Relaxed structures: amorphous Ti45Ta34Si11Zr10 oxide

A learned potential made each cell by melting and quenching, and DFT then relaxed it at 0 K.

A cell of the glass, with its volume free (O67Si4Ta10Ti14Zr3), relaxed in r2SCAN+rVV10:
98
Lattice="10.6494 0 0 0 10.6494 0 0 0 10.6494" pbc="T T T"
O 4.315 0.464 0.147
Ta 2.747 3.707 0.394
O 9.726 3.987 0.495
O 6.878 7.089 0.619
O 6.697 10.3 0.553
Ti 9.92 7.886 0.827
O 8.938 1.4 0.905
O 2.112 2.024 0.9
O 1.021 7.915 0.888
O 4.494 4.419 1.137
Ti 2.78 7.989 1.109
O 0.128 10.565 1.209
Ti 6.221 5.272 1.276
Ti 6.652 8.742 1.544
O 4.699 8.861 1.542
O 8.665 9.181 1.638
Si 4.192 10.413 1.6
O 7.289 3.951 1.838
O 2.619 10.033 1.836
Ta 9.012 3.097 1.924
Ti 1.452 0.809 2.111
O 2.185 4.494 2.062
O 9.9 6.866 2.385
Ta 9.374 0.053 2.675
O 5.486 6.112 2.689
O 4.739 0.725 2.771
O 2.756 7.019 2.758
O 10.543 2.017 2.9
Ta 3.719 5.294 2.893
O 8.066 1.44 3.234
O 6.608 8.899 3.326
O 9.42 4.389 3.388
O 0.446 10.443 3.64
O 2.346 1.557 3.744
O 4.307 3.585 3.669
Ta 9.877 6.072 4.056
O 8.908 9.551 4.179
Ta 4.249 1.64 4.414
O 8.189 6.934 4.516
O 1.066 5.546 4.661
O 3.755 5.73 4.807
O 0.431 7.986 4.806
Ta 0.696 1.685 4.929
Ti 2.229 7.187 4.878
O 3.467 8.504 4.887
Ti 7.482 8.526 4.917
O 5.995 2.421 4.954
Ti 7.771 1.634 5.089
O 9.653 0.928 5.396
O 4.44 0.13 5.501
Zr 5.006 4.286 5.582
Ti 10.445 9.565 5.575
O 8.484 3.124 5.768
O 0.676 3.292 5.778
O 3.484 2.678 5.925
O 7.19 0.234 6.038
O 6.733 5.1 5.999
Si 4.431 9.217 5.975
O 1.333 0.277 6.062
O 9.71 5.625 6.089
O 5.937 8.608 6.092
O 8.782 8.848 6.521
O 2.15 6.669 6.607
Ta 0.944 5.118 6.722
Ta 8.261 4.549 6.98
O 0.424 9.071 7.36
O 3.624 9.108 7.395
O 4.996 3.478 7.497
O 2.33 4.135 7.573
Si 3.41 2.893 7.709
Ti 7.37 10.177 7.742
O 3.01 1.373 8.058
O 10.065 4.11 8.085
O 8.016 6.223 8.111
O 5.016 6.539 8.119
Zr 9.614 7.871 8.249
Zr 1.943 10.366 8.164
O 7.449 3.473 8.311
O 0.368 6.329 8.271
O 5.899 0.191 8.612
O 8.586 0.453 8.63
O 7.595 8.546 8.746
Ti 3.762 7.854 8.949
Ti 5.884 3.476 9.213
Ta 6.501 6.973 9.168
O 0.575 0.81 9.255
O 3.84 3.281 9.474
Ti 10.393 5.013 9.632
O 5.258 8.44 9.66
O 2.542 9.074 9.67
O 9.9 9.103 9.872
O 6.269 5.117 9.989
Ti 9.774 0.326 10.069
O 1.446 4.594 10.082
Si 5.82 0.569 10.186
O 9.496 6.601 10.234
O 6.252 2.131 10.335
O 3.386 6.796 10.587

A cell of the glass, with its volume free (O70Si3Ta12Ti14Zr3), relaxed in r2SCAN+rVV10:
102
Lattice="10.9671 0 0 0 10.9671 0 0 0 10.9671" pbc="T T T"
O 6.248 2.79 0.143
O 2.503 9.875 0.123
Si 7.745 3.578 0.229
O 3.762 1.471 0.296
Ti 10.488 2.041 0.347
O 4.238 7.844 0.395
Ta 0.969 5.077 0.603
Ta 4.609 3.882 0.745
O 5.421 5.406 0.853
Zr 8.591 9.765 0.933
O 6.569 8.799 1.186
O 10.725 9.507 1.21
O 5.224 0.129 1.426
O 10.899 3.597 1.375
O 2.704 4.407 1.509
Ti 3.253 0.027 1.602
O 8.149 3.632 1.804
O 0.661 6.444 1.762
O 9.861 1.442 1.852
O 3.881 9.434 2.561
O 4.74 3.378 2.745
Ti 5.904 9.843 2.738
O 1.614 10.582 2.658
O 3.005 1.444 2.856
O 7.822 10.131 2.854
Ti 0.224 9.238 3
Ta 9.5 3.101 3.088
O 3.9 6.611 3.13
Ti 3.254 4.975 3.291
O 9.849 5.027 3.287
O 9.96 7.938 3.271
O 8.209 1.71 3.715
Ta 0.047 6.367 3.732
O 1.587 8.105 3.739
O 0.326 2.374 3.805
O 5.361 0.369 3.948
O 1.627 5.242 3.939
O 10.461 10.642 3.941
Ti 3.496 8.208 3.953
Ta 1.408 0.93 4.088
Ta 4.572 2.107 4.161
O 5.585 8.727 4.182
Ti 8.613 0.15 4.366
O 9.226 3.461 5.037
O 3.844 4.215 4.957
O 2.967 1.667 5.199
O 3.488 9.559 5.413
O 5.854 2.515 5.454
O 7.327 10.443 5.548
O 10.744 6.575 5.592
O 3.535 6.914 5.745
Ti 5.605 9.988 5.663
O 1.159 0.129 5.85
O 9.459 0.979 5.962
O 10.071 8.96 6.548
O 4.848 0.523 6.648
Ta 3.722 5.184 6.616
Ta 9.203 2.798 6.764
Si 10.884 7.594 6.84
Ti 2.727 0.487 6.85
O 1.467 8.032 7.005
Ti 3.185 8.503 6.988
O 5.467 8.705 6.991
O 7.466 3.051 7.338
Ti 10.121 10.643 7.286
Ta 5.667 2.144 7.378
O 4.389 3.471 7.424
O 5.354 5.786 7.353
O 10.356 4.078 7.589
O 2.077 5.144 7.572
O 2.035 1.778 7.83
O 7.862 6.913 7.815
Ti 6.151 7.28 7.969
O 2.977 10.046 7.968
O 10.5 6.727 8.178
O 9.775 1.569 8.268
O 8.644 10.273 8.309
Ti 0.511 5.023 8.583
O 3.722 7.567 8.615
O 0.415 10.484 8.609
O 6.739 1.222 8.857
O 4.455 1.454 8.964
Ti 8.488 0.768 9.346
Zr 8.756 6.601 9.632
Zr 2.605 2.284 9.663
O 6.403 7.461 9.823
O 1.045 3.681 9.887
O 0.923 8.338 9.949
O 3.756 3.875 10.045
O 5.275 9.852 10.048
Ta 2.763 7.84 10.176
O 10.531 5.585 10.296
O 7.83 4.972 10.399
O 2.205 6.092 10.396
Ta 5.532 0.731 10.463
O 8.844 2.568 10.477
Ta 0.63 10.146 10.456
O 9.817 0.113 10.622
O 8.855 8.221 10.721
O 1.163 1.138 10.843
Si 5.65 8.446 10.859
O 7.414 0.192 10.961

A cell of the glass, with its volume free (O67Si4Ta10Ti14Zr3), relaxed in r2SCAN+rVV10:
98
Lattice="10.7771 0 0 0 10.7771 0 0 0 10.7771" pbc="T T T"
Ta 8.737 4.07 0.014
O 10.652 3.299 0.477
O 6.142 9.271 0.647
O 5.805 5.93 0.74
O 0.752 8.76 0.682
Ti 7.109 7.52 0.765
O 3.56 8.245 0.816
O 1.387 0.629 1.016
Ti 2.013 7.241 1.103
O 8.766 8.066 1.122
O 8.221 5.338 1.176
Ti 10.582 1.447 1.386
O 8.593 2.495 1.382
O 4.253 0.026 1.612
Ta 4.691 1.866 1.78
O 5.363 3.767 1.761
O 9.724 10.581 1.842
Ta 4.656 8.982 2.172
Ta 10.187 8.828 2.305
O 6.394 1.482 2.437
O 2.974 6.242 2.407
O 0.611 7.124 2.512
O 5.999 7.538 2.502
Si 7.769 2.281 2.774
Zr 6.233 5.358 2.886
O 0.292 1.925 3.041
O 3.388 2.32 3.047
O 1.055 4.399 3.083
O 7.499 3.716 3.498
Ti 1.645 6.014 3.566
O 3.284 8.825 3.561
O 0.732 9.501 3.634
O 5.737 9.939 3.621
O 9.084 8.144 3.676
O 8.527 1.321 3.833
Si 0.576 3.17 4.006
O 5.012 4.832 4.335
O 7.668 6.003 4.346
Si 2.123 9.623 4.422
O 2.616 0.362 4.593
Si 3.034 1.896 4.59
O 9.979 3.585 4.718
O 1.769 2.799 5.056
Ti 8.5 4.445 5.244
O 4.414 2.127 5.438
O 1.759 6.185 5.372
Ta 8.516 7.582 5.381
Ta 6.18 9.678 5.355
O 8.087 9.786 5.352
Ti 8.317 1.024 5.589
O 9.584 6.002 5.786
O 6.507 7.857 5.826
Ti 5.073 3.947 5.921
O 7.678 2.76 6.028
O 2.064 9.048 5.991
O 10.131 8.533 6.088
O 6.586 0.605 6.278
O 4.535 10.074 6.361
O 3.658 4.442 6.717
O 6.603 4.958 6.684
O 4.217 6.985 6.731
O 9.678 0.805 6.795
Ti 4.93 1.077 7.246
O 9.118 4.164 7.169
Zr 2.345 5.913 7.212
Ti 0.611 8.565 7.27
Ti 3.691 8.572 7.269
O 8.269 7.22 7.46
O 3.242 1.469 7.729
O 5.676 2.757 7.68
O 0.297 6.79 7.781
Ti 9.493 5.827 7.887
Zr 6.271 6.73 7.938
Ta 7.405 3.548 8.042
O 2.339 7.883 8.216
O 1.484 4.462 8.3
O 5.203 8.54 8.414
Ta 9.341 0.423 8.624
O 0.029 9.792 8.587
O 8.584 2.213 8.837
O 7.828 10.175 8.914
O 5.231 0.302 8.957
O 7.852 5.255 8.961
O 5.138 5.411 8.988
Ti 3.247 1.274 9.523
O 10.1 4.938 9.634
Ti 6.207 9.566 9.594
O 2.587 10.344 9.621
O 7.005 7.691 9.73
O 1.893 2.361 9.855
O 6.859 3.482 10.135
Ta 1.274 4.222 10.115
O 10.262 0.756 10.236
Ti 0.988 10.256 10.426
Ta 5.057 4.424 10.609
O 4.493 2.254 10.685
O 3.182 4.461 10.693
O 1.392 6.101 10.708

A cell of the glass, with its volume free (O67Si3Ta10Ti14Zr4), relaxed in r2SCAN+rVV10:
98
Lattice="10.8401 0 0 0 10.8401 0 0 0 10.8401" pbc="T T T"
O 1.661 5.003 0.278
O 4.139 6.024 0.347
Ti 5.906 6.373 0.322
O 10.521 3.095 0.52
O 9.725 6.478 0.471
O 1.323 10.568 0.784
O 2.446 7.953 0.886
Ti 9.315 1.787 0.963
O 2.753 2.21 1.119
Ti 10.343 9.992 1.078
O 6.709 5.04 1.174
Ti 2.871 9.612 1.239
Ta 2.63 6.051 1.511
O 7.772 2.492 1.629
O 8.216 9.826 1.576
O 10.135 0.698 2.106
O 10.429 8.553 2.088
O 5.455 7.201 2.187
O 0.774 5.988 2.428
Ta 9.909 6.596 2.407
O 4.594 1.017 2.513
Ti 3.688 2.551 2.68
Ta 7.239 3.981 2.653
O 3.016 4.573 2.725
O 8.873 5.028 2.756
O 3.377 9.569 3.004
O 5.396 3.453 3.121
O 8.012 7.697 3.108
Si 7.944 9.361 3.094
O 2.902 7.005 3.312
O 6.36 9.496 3.486
Ta 6.179 7.259 3.826
O 2.456 1.996 4.039
O 6.541 5.464 4.153
Zr 4.85 10.802 4.185
O 0.902 9.406 4.314
O 8.789 10.013 4.295
O 7.715 3.012 4.368
O 10.157 6.998 4.36
Ti 2.48 8.517 4.43
Ti 2.56 5.44 4.484
O 10.425 1.574 4.662
O 1.198 4.231 4.995
O 5.08 1.675 5.077
O 3.956 4.751 5.22
O 4.904 7.828 5.189
Ti 10.567 10.482 5.191
Ta 1.191 2.396 5.353
Zr 5.678 3.578 5.377
O 3.403 9.918 5.514
O 2.14 7.079 5.627
Ti 8.629 2.324 5.803
Ti 9.633 7.195 5.964
O 7.73 7.882 6.048
O 6.169 10.113 6.057
O 1.093 0.36 6.238
O 8.86 0.577 6.401
O 8.554 5.636 6.444
O 9.937 9.067 6.434
Ta 7.944 9.765 6.607
O 10.102 3.19 6.686
O 7.213 2.756 6.788
Ta 4.598 8.889 6.864
O 2.232 2.344 7.015
O 6.111 5.062 6.998
O 0.036 6.157 6.952
O 4.698 3.14 7.288
Ti 2.481 0.488 7.59
Ta 9.655 4.703 7.751
Zr 7.13 6.544 7.828
Zr 1.773 6.83 7.795
O 3.029 8.398 7.752
O 4.414 10.576 7.892
O 5.761 7.99 7.975
O 2.653 5.138 8.058
Ti 3.245 3.474 8.44
Ta 6.136 3.73 8.537
O 7.786 9.696 8.464
O 8.139 4.135 8.688
O 9.014 6.797 8.743
O 1.496 0.142 8.932
O 3.519 1.575 9.123
O 6.256 1.884 9.161
O 10.794 4.692 9.243
Ti 5.079 0.561 9.445
O 0.694 7.345 9.385
O 6.298 5.635 9.464
O 4.555 3.857 9.632
O 1.641 2.842 9.654
Si 10.027 7.302 9.944
Si 0.707 3.918 10.435
O 9.682 8.87 10.35
Ta 7.751 9.612 10.444
Ti 2.26 1.178 10.544
O 9.125 0.433 10.608
O 6.207 10.592 10.643
O 6.975 7.937 10.701
O 3.699 10.68 10.799

A cell of the glass, with its volume free (O70Si3Ta12Ti14Zr3), relaxed in r2SCAN+rVV10:
102
Lattice="11.0666 0 0 0 11.0666 0 0 0 11.0666" pbc="T T T"
O 1.482 1.213 0.025
O 9.862 1.868 0.068
O 6.353 9.548 0.117
O 0.176 4.566 0.335
Ti 10.861 8.436 0.444
O 8.479 4.439 0.702
Ta 3.243 0.843 0.751
O 3.479 3.091 0.766
O 3.52 10.077 0.81
O 0.427 10.249 0.895
Ta 9.927 3.388 1.135
Ti 1.965 4.174 1.128
O 9.593 7.486 1.245
Ta 5.011 8.767 1.288
Ti 5.363 3.101 1.69
O 5.972 4.945 1.727
O 6.228 7.371 1.756
O 4.778 1.303 1.953
O 1.073 8.174 1.997
O 7.011 2.539 2.25
O 0.639 3.096 2.155
O 2.316 5.367 2.341
O 3.649 7.856 2.567
O 2.529 0.564 2.769
Si 6.496 6.133 2.766
O 5.562 9.841 2.809
Zr 1.131 10.129 2.779
O 9.451 2.93 2.972
O 8.055 5.843 3.115
Ti 2.203 7.012 3.154
Zr 9.315 7.349 3.188
O 10.948 0.664 3.272
O 8.387 0.118 3.418
O 4.486 3.489 3.387
O 7.875 8.668 3.363
Ta 7.736 1.898 3.818
O 10.491 9.364 3.866
Zr 4.195 1.166 4.029
Ta 0.154 2.48 4.027
O 0.144 6.863 4.032
Ti 6.897 9.939 4.057
O 5.785 6.395 4.195
O 1.907 3.096 4.267
O 6.203 0.917 4.416
O 1.862 8.982 4.571
O 2.619 5.973 4.739
Ti 9.895 10.93 4.837
Ta 3.469 4.073 4.921
O 3.97 10.516 4.987
O 9.32 1.674 5.118
O 7.475 3.377 5.107
O 10.621 3.767 5.356
O 0.521 1.005 5.543
Ta 0.039 8.119 5.479
O 3.97 2.396 5.636
O 9.251 7.72 5.582
O 6.335 8.753 5.568
Si 3.102 9.359 5.626
O 8.334 10.266 5.72
Ti 5.485 6.916 5.931
O 3.828 7.949 5.928
O 4.565 5.266 6.082
Ta 8.961 3.447 6.252
O 10.814 9.914 6.368
O 2.238 4.384 6.634
O 1.222 7.337 6.646
Ti 2.795 6.304 6.814
Ta 7.877 8.739 6.827
O 8.783 5.114 6.998
O 2.428 10.026 6.985
O 6.919 6.936 7.148
Ta 1.037 0.208 7.208
O 1.841 1.867 7.61
O 8.688 2.341 7.759
Si 1.948 3.454 7.954
O 4.318 6.776 7.975
O 9.08 7.865 8.128
O 7.307 9.71 8.339
O 5.825 2.42 8.402
O 2.086 6.168 8.584
Ta 8.355 6.18 8.581
O 0.641 3.98 8.725
O 0.145 0.117 8.861
O 3.262 3.657 8.869
Ti 7.436 2.404 9.136
O 7.625 4.299 9.295
O 9.913 5.74 9.448
Ti 4.638 2.851 9.733
Ta 3.764 6.268 9.731
Ti 0.633 5.593 9.756
O 7.642 0.817 10.028
O 5.053 4.961 10.123
O 7.25 6.602 10.134
Ti 7.72 10.11 10.111
O 4.142 1.153 10.179
O 0.581 7.469 10.298
O 9.523 9.87 10.612
Ti 10.915 0.397 10.656
O 2.362 5.382 10.818
O 4.209 7.665 10.829
Ti 6.877 5.004 10.894
O 6.143 2.991 10.959

A cell of the glass, with its volume free (O69Si4Ta10Ti15Zr3), relaxed in r2SCAN+rVV10:
101
Lattice="11.0241 0 0 0 11.0241 0 0 0 11.0241" pbc="T T T"
O 6.354 1.269 0.064
O 2.409 1.799 0.264
O 9.186 7.717 0.299
Ti 7.481 7.951 0.361
O 5.345 8.361 0.468
Ti 1.52 3.307 0.591
O 4.011 6.335 0.949
O 7.528 9.873 1.024
O 10.262 9.859 1.045
O 0.58 7.667 1.135
O 10.985 2.57 1.223
Ta 7.025 2.638 1.305
O 5.745 4.041 1.363
O 1.893 10.701 1.607
Si 8.877 10.46 1.702
Ta 4.051 4.71 1.836
O 8.709 1.04 1.883
O 5.048 10.398 1.91
O 2.25 4.039 2.156
O 7.039 7.5 2.341
Ti 10.518 8.271 2.39
O 5.861 1.826 2.526
Ti 5.397 8.635 2.484
O 8.294 3.36 2.627
Ta 10.019 2.377 2.803
O 9.561 6.867 2.998
O 9.048 9.645 3.121
Ti 1.478 10.643 3.242
O 4.032 7.817 3.277
Ti 5.65 0.345 3.506
O 10.842 3.939 3.48
O 0.094 0.916 3.583
O 1.906 6.386 3.611
Si 8.024 6.894 3.566
O 0.832 8.891 3.606
O 4.445 4.651 3.674
O 7.501 5.444 3.983
O 6.099 9.46 3.983
Ti 1.326 4.703 4.161
Ti 2.51 7.914 4.248
O 2.986 10.033 4.242
O 7.257 0.502 4.365
O 4.435 1.268 4.586
O 9.27 2.18 4.722
Ti 7.982 3.831 4.714
O 8.046 7.904 4.835
O 2.414 3.48 4.886
Ta 7.965 9.843 4.958
O 6.422 3.291 5.34
Zr 4.39 3.413 5.321
Ti 10.537 1.102 5.581
O 9.649 10.567 5.577
Ti 3.325 0.207 5.663
O 1.546 0.723 5.661
O 0.549 5.385 5.683
O 9.07 4.485 6.012
O 2.85 7.52 6.056
O 0.176 2.891 6.367
Si 10.596 4.414 6.529
O 5.62 7.136 6.512
O 7.313 9.693 6.707
O 3.551 1.848 6.801
O 4.107 4.795 6.918
O 4.111 10.401 7.055
Ti 1.654 1.966 7.345
Ta 4.02 6.701 7.287
O 11.009 0.831 7.518
O 8.368 1.122 7.856
Zr 6.797 8.196 7.865
O 10.668 4.74 8.088
O 7.44 3.571 8.173
O 7.856 6.544 8.181
O 2.173 3.443 8.327
Ti 4.219 0.665 8.409
O 2.297 0.818 8.684
O 6.045 0.242 8.822
O 4.862 7.876 8.765
O 4.97 2.51 8.882
Ta 9.84 0.351 8.975
Ta 3.794 4.066 9.086
O 3.298 6.046 9.104
Ta 7.173 1.88 9.156
O 5.497 5.158 9.245
O 9.837 9.514 9.205
Ta 7.548 5.065 9.32
O 0.145 6.902 9.461
Si 10.758 5.326 9.572
O 7.073 8.946 9.764
O 0.242 0.755 10.147
O 3.903 10.79 10.104
O 8.673 1.192 10.238
O 9.261 5.171 10.166
O 1.505 9.378 10.205
Ti 4.859 6.753 10.347
O 0.794 4.54 10.481
Ta 10.954 8.458 10.48
Ti 1.959 0.185 10.556
O 7.407 3.425 10.591
O 6.727 6.344 10.771
Zr 5.757 10.354 10.787
O 3.493 3.988 10.93
